Relaxed point defects in Mg3As2 (I-42d)

Each is one defect in a periodic cell, named by the atoms that it adds and removes. Nearby atoms may have rearranged, and its site needn't be the most stable one. Unless it was free, the lattice is the bulk crystal's, which may come from another functional.

One As vacancy (As19Mg30, charge +3), relaxed in r2SCAN+rVV10:
49
Lattice="9.4534 3.1511 -5.9455 -3.1511 9.4534 -5.9455 9.4534 3.1511 5.9455" pbc="T T T"
Mg 6.376 9.367 -8.949
Mg 5.9 12.272 -8.249
As 7.934 10.894 -7.499
As 4.778 8.002 -7.427
As 1.536 10.83 -7.369
Mg 8.986 6.656 -6.629
Mg 9.437 12.648 -6.21
Mg 0.219 9.015 -5.953
Mg 3.221 9.439 -5.917
Mg 9.521 9.552 -5.935
Mg 6.345 9.491 -5.757
Mg 12.632 9.526 -5.703
As 8.055 7.917 -4.487
As 4.637 11.066 -4.518
As 10.935 11.109 -4.486
As 4.613 4.674 -4.403
As 1.813 7.823 -4.418
As 14.356 14.178 -4.418
Mg 6.261 6.371 -3.272
Mg 0.068 6.256 -3.223
Mg 12.625 12.585 -3.142
Mg 12.788 6.699 -2.959
Mg 9.454 12.638 -3.038
Mg 3.188 6.246 -2.914
Mg 9.342 6.448 -2.878
Mg 15.71 9.423 -2.797
Mg 9.56 9.528 -2.803
Mg 3.131 3.125 -2.699
Mg 3.187 9.472 -2.743
As 7.842 4.894 -1.554
As 14.134 4.907 -1.548
As 17.298 7.696 -1.464
As 4.743 7.771 -1.492
As 7.84 11.154 -1.526
As 1.596 4.847 -1.415
As 10.986 7.766 -1.445
Mg 6.246 3.136 -0.243
Mg 6.36 9.395 -0.198
Mg 12.732 9.437 -0.167
Mg 6.193 12.477 -0.102
Mg 6.313 6.343 -0.032
Mg 12.599 6.305 0.072
Mg 9.441 6.213 0.246
Mg 15.715 6.258 0.258
As 4.906 4.742 1.417
As 11.162 4.731 1.485
As 7.806 7.811 1.508
Mg 9.449 3.199 2.693
Mg 6.324 3.115 2.913

One As vacancy (As19Mg30, charge -1, atomic moments summing to 0.5 μB), relaxed in r2SCAN+rVV10:
49
Lattice="9.4534 3.1511 -5.9455 -3.1511 9.4534 -5.9455 9.4534 3.1511 5.9455" pbc="T T T"
Mg 6.278 9.455 -8.904
Mg 6.538 12.619 -8.75
As 4.692 8.017 -7.428
As 7.881 10.829 -7.389
As 1.483 10.894 -7.338
Mg 9.592 6.262 -6.225
Mg 9.424 12.601 -6.164
Mg 9.474 9.429 -5.926
Mg 3.107 9.458 -5.929
Mg 9.546 3.28 -5.845
Mg 6.3 9.402 -5.697
Mg 12.628 9.506 -5.738
Mg -0.156 9.433 -5.611
As 4.596 4.706 -4.452
As 8.057 7.817 -4.494
As 4.593 11.031 -4.475
As 1.699 7.892 -4.436
As 10.882 11.044 -4.446
As 14.312 14.227 -4.415
Mg 12.528 6.316 -3.251
Mg 0 6.302 -3.187
Mg 6.365 6.27 -3.22
Mg 12.567 12.649 -3.163
Mg 9.632 6.193 -3.133
Mg 3.181 6.32 -2.987
Mg 9.416 12.593 -2.933
Mg 9.41 9.414 -2.75
Mg 15.721 9.441 -2.766
Mg 3.132 3.151 -2.739
Mg 3.159 9.464 -2.747
As 7.945 4.847 -1.552
As 1.611 4.915 -1.502
As 14.135 4.855 -1.534
As 17.288 7.744 -1.476
As 4.771 7.758 -1.518
As 11.022 7.78 -1.462
As 7.834 11.137 -1.51
Mg 6.348 3.149 -0.282
Mg 6.273 9.493 -0.193
Mg 12.588 9.458 -0.203
Mg 6.342 6.295 -0.046
Mg 12.59 6.308 -0.017
Mg 9.459 6.317 0.17
Mg 15.76 6.285 0.192
As 4.866 4.71 1.415
As 11.149 4.733 1.493
As 7.73 7.876 1.493
Mg 9.427 3.161 2.794
Mg 6.274 3.156 2.947

One As vacancy (As19Mg30, atomic moments summing to 0.3 μB), relaxed in r2SCAN+rVV10:
49
Lattice="9.4534 3.1511 -5.9455 -3.1511 9.4534 -5.9455 9.4534 3.1511 5.9455" pbc="T T T"
Mg 6.31 9.433 -8.913
Mg 6.302 12.568 -8.517
As 4.714 8.011 -7.438
As 7.9 10.844 -7.415
As 1.554 10.908 -7.407
Mg 9.421 6.329 -6.375
Mg 9.424 12.611 -6.162
Mg 3.149 9.456 -5.944
Mg 9.495 9.461 -5.918
Mg 9.558 3.362 -5.83
Mg -0.019 9.47 -5.76
Mg 6.325 9.389 -5.713
Mg 12.62 9.507 -5.722
As 4.589 4.735 -4.462
As 8.111 7.808 -4.48
As 1.686 7.899 -4.461
As 4.616 11.024 -4.476
As 10.9 11.057 -4.439
As 14.377 14.264 -4.404
Mg 0.01 6.28 -3.202
Mg 6.334 6.315 -3.215
Mg 12.61 12.649 -3.182
Mg 9.605 6.097 -3.116
Mg 12.6 6.257 -3.137
Mg 3.171 6.332 -2.987
Mg 9.435 12.61 -2.966
Mg 15.702 9.423 -2.771
Mg 3.159 9.461 -2.756
Mg 3.144 3.165 -2.744
Mg 9.453 9.422 -2.732
As 14.186 4.842 -1.475
As 1.612 4.904 -1.486
As 7.858 4.883 -1.518
As 11.03 7.726 -1.507
As 17.266 7.725 -1.491
As 4.753 7.776 -1.497
As 7.87 11.172 -1.463
Mg 6.323 3.154 -0.246
Mg 6.299 9.502 -0.194
Mg 12.586 9.45 -0.24
Mg 6.289 6.303 -0.011
Mg 12.596 6.305 0.011
Mg 9.444 6.299 0.161
Mg 15.771 6.303 0.228
As 4.825 4.678 1.44
As 11.141 4.737 1.497
As 7.734 7.855 1.492
Mg 9.438 3.159 2.806
Mg 6.282 3.132 2.945

One As vacancy (As47Mg72, charge +1), relaxed in r2SCAN+rVV10:
119
Lattice="-9.4534 -9.4534 -5.9455 9.4534 -9.4534 -5.9455 6.3023 -6.3023 11.8909" pbc="T T T"
Mg 0.067 -18.725 -11.687
Mg -3.163 -15.734 -9.162
Mg 0.069 -15.93 -9.124
Mg 3.215 -15.697 -9.124
As -1.586 -17.166 -7.469
As 1.561 -14.399 -7.507
Mg 3.156 -18.918 -6.155
Mg -3.138 -12.606 -6.174
Mg 3.148 -12.629 -6.204
Mg 3.15 -15.776 -5.948
Mg -3.159 -15.742 -5.941
Mg -3.125 -9.455 -5.936
Mg 3.152 -9.455 -5.945
Mg 0 -15.781 -5.769
Mg 6.304 -15.755 -5.727
Mg -6.241 -9.515 -5.729
Mg 0.013 -9.459 -5.722
Mg 6.291 -9.476 -5.702
As 1.71 -17.342 -4.467
As -1.69 -14.186 -4.477
As 4.585 -14.185 -4.478
As 1.716 -11.058 -4.488
As -1.69 -7.88 -4.454
As 4.587 -7.879 -4.457
As 4.595 -20.493 -4.438
As -4.568 -11.032 -4.442
As 8.032 -11.019 -4.44
Mg 0.006 -18.91 -3.184
Mg 6.305 -18.897 -3.189
Mg 0.013 -12.617 -3.191
Mg 6.3 -12.618 -3.185
Mg 0.011 -6.296 -3.188
Mg 3.152 -18.906 -2.966
Mg -3.126 -12.62 -2.969
Mg 3.151 -12.613 -2.981
Mg 9.47 -12.649 -2.981
Mg -3.125 -6.303 -2.974
Mg 3.151 -6.302 -2.967
Mg -3.126 -15.761 -2.757
Mg 3.146 -15.756 -2.759
Mg 3.148 -9.463 -2.76
Mg -3.116 -9.459 -2.744
Mg 9.258 -9.611 -2.543
As 1.579 -20.338 -1.47
As 4.728 -17.457 -1.484
As -4.712 -14.05 -1.49
As 1.583 -14.051 -1.481
As 7.881 -14.053 -1.484
As -1.563 -11.177 -1.484
As 4.726 -11.173 -1.494
As 11.053 -11.179 -1.507
As -4.746 -7.758 -1.528
As 1.578 -7.751 -1.491
As -1.572 -4.855 -1.475
As 4.73 -4.859 -1.486
Mg 6.082 -21.889 -0.44
Mg 0.002 -15.756 -0.209
Mg 6.299 -15.744 -0.209
Mg 0.011 -9.464 -0.222
Mg 6.286 -9.45 -0.232
Mg -0.003 -3.123 -0.212
Mg 0.004 -18.9 0.019
Mg 6.319 -18.857 0.015
Mg -6.282 -12.613 0.003
Mg 0.008 -12.613 0.007
Mg 6.303 -12.602 0.002
Mg 0.003 -6.308 -0.006
Mg 3.15 -18.885 0.218
Mg 9.473 -18.874 0.24
Mg -3.143 -12.604 0.221
Mg 3.155 -12.606 0.218
Mg 9.459 -12.613 0.22
Mg 3.154 -6.321 0.214
As 4.877 -20.488 1.472
As 1.434 -17.326 1.515
As 7.752 -17.322 1.508
As -1.444 -14.176 1.501
As 4.863 -14.172 1.499
As 11.177 -14.183 1.485
As 1.444 -11.038 1.495
As 7.754 -11.018 1.464
As -1.44 -7.886 1.478
As 4.876 -7.88 1.483
As 1.447 -4.736 1.469
Mg 3.162 -9.462 2.747
Mg 3.17 -3.185 2.735
Mg 3.153 -15.754 2.763
Mg -3.154 -15.737 2.798
Mg 9.455 -15.735 2.765
Mg 12.596 -15.774 2.965
Mg -0.002 -15.738 2.985
Mg 6.305 -15.748 2.984
Mg 0.011 -9.451 2.967
Mg 6.32 -9.451 2.969
Mg -0.006 -18.883 3.239
Mg 6.304 -18.933 3.193
Mg -0.001 -12.599 3.197
Mg 6.319 -12.598 3.189
Mg 12.578 -12.608 3.201
Mg 0.003 -6.313 3.189
As 4.735 -17.201 4.457
As 11.033 -17.2 4.463
As -1.596 -17.114 4.541
As 1.553 -14.304 4.513
As 7.882 -14.306 4.469
As 14.164 -14.347 4.494
As -1.557 -10.88 4.488
As 4.745 -10.887 4.457
As 1.587 -8.013 4.456
As 7.891 -8.015 4.462
Mg 3.19 -12.604 5.722
Mg 9.45 -12.595 5.74
Mg 3.172 -6.306 5.723
Mg 3.174 -9.445 5.937
Mg 6.316 -9.446 6.165
As 1.734 -11.031 7.415
As 4.609 -7.878 7.448
As 8.016 -11 7.467
Mg 3.161 -9.455 9.146

One As vacancy (As47Mg72, charge +2, atomic moments summing to 0.2 μB), relaxed in r2SCAN+rVV10:
119
Lattice="-9.4534 -9.4534 -5.9455 9.4534 -9.4534 -5.9455 6.3023 -6.3023 11.8909" pbc="T T T"
Mg -0.02 -18.853 -11.821
Mg -0.02 -15.798 -8.998
Mg 3.288 -15.526 -9.012
As -1.606 -17.159 -7.465
As 1.534 -14.371 -7.46
Mg 3.15 -18.916 -6.159
Mg -3.115 -12.616 -6.178
Mg 3.169 -12.612 -6.177
Mg 3.144 -15.781 -5.911
Mg -6.164 -9.701 -5.852
Mg -3.106 -9.456 -5.931
Mg -0.014 -15.809 -5.715
Mg 6.3 -15.758 -5.724
Mg 0.018 -9.456 -5.725
Mg 6.26 -9.48 -5.697
As 1.708 -17.353 -4.458
As -1.689 -14.197 -4.469
As 4.585 -14.187 -4.47
As 1.716 -11.057 -4.49
As -1.687 -7.881 -4.456
As 4.58 -7.878 -4.458
As 4.588 -20.499 -4.439
As -4.538 -11.055 -4.43
As 8.027 -11.025 -4.439
Mg 6.304 -18.904 -3.196
Mg 0.014 -12.613 -3.195
Mg 6.294 -12.635 -3.175
Mg 0.014 -6.299 -3.189
Mg 6.259 -6.268 -3.228
Mg 3.156 -18.91 -2.966
Mg 9.484 -12.675 -2.989
Mg -3.113 -12.639 -2.956
Mg 3.146 -12.612 -2.977
Mg -3.109 -6.305 -2.981
Mg 3.142 -6.308 -2.966
Mg 3.146 -9.467 -2.763
Mg -3.132 -15.769 -2.749
Mg 3.142 -15.755 -2.744
Mg -3.112 -9.451 -2.738
Mg 9.13 -9.699 -2.429
As 1.583 -20.34 -1.468
As 4.734 -17.456 -1.491
As -4.715 -14.053 -1.489
As 7.882 -14.052 -1.488
As 1.579 -14.048 -1.484
As -1.565 -11.175 -1.487
As 4.726 -11.174 -1.499
As 11.055 -11.174 -1.529
As 1.575 -7.762 -1.495
As -4.763 -7.739 -1.535
As -1.573 -4.862 -1.471
As 4.724 -4.857 -1.486
Mg 5.95 -21.799 -0.553
Mg -0.004 -15.755 -0.233
Mg 6.294 -15.734 -0.213
Mg 0.013 -9.472 -0.219
Mg 6.242 -9.449 -0.214
Mg 0.006 -3.17 -0.211
Mg 6.336 -18.831 0.014
Mg -6.287 -12.614 -0.007
Mg 0.008 -12.609 0
Mg 6.3 -12.602 0
Mg -0.001 -6.33 -0.008
Mg 6.275 -6.279 0.019
Mg 3.146 -18.862 0.201
Mg 9.481 -18.86 0.241
Mg -3.147 -12.596 0.214
Mg 3.152 -12.607 0.218
Mg 9.453 -12.609 0.212
Mg 3.146 -6.336 0.204
As 7.751 -11.007 1.447
As 4.871 -20.473 1.466
As 1.434 -17.325 1.499
As 7.76 -17.305 1.504
As -1.448 -14.168 1.486
As 4.858 -14.17 1.496
As 11.166 -14.188 1.466
As 1.439 -11.05 1.502
As -1.447 -7.896 1.475
As 4.865 -7.877 1.49
As 1.45 -4.755 1.466
Mg -3.17 -15.713 2.734
Mg 3.154 -9.473 2.744
Mg 3.18 -3.208 2.724
Mg 3.152 -15.759 2.759
Mg 9.448 -15.721 2.769
Mg 9.455 -9.466 2.765
Mg 12.575 -15.786 2.946
Mg -0.01 -15.733 2.94
Mg 6.303 -15.732 2.981
Mg 0.004 -9.46 2.966
Mg 6.315 -9.454 2.969
Mg 0.015 -18.901 3.204
Mg 6.319 -18.884 3.185
Mg -0.01 -12.607 3.198
Mg 6.319 -12.594 3.182
Mg 12.534 -12.61 3.17
Mg -0.01 -6.326 3.188
As 1.582 -8.017 4.447
As 4.738 -17.197 4.451
As 11.027 -17.201 4.458
As -1.623 -17.145 4.486
As 14.144 -14.351 4.478
As 1.536 -14.33 4.516
As 7.879 -14.297 4.468
As -1.561 -10.889 4.503
As 4.742 -10.894 4.453
As 7.886 -8.023 4.46
Mg 3.19 -12.615 5.713
Mg 9.449 -12.594 5.737
Mg 3.163 -6.308 5.709
Mg 9.445 -15.752 5.941
Mg 3.183 -9.433 5.919
Mg 9.452 -9.451 5.957
Mg 6.315 -9.455 6.163
As 1.76 -11.013 7.402
As 4.606 -7.876 7.437
As 8.016 -11.004 7.463
Mg 3.179 -9.448 9.148
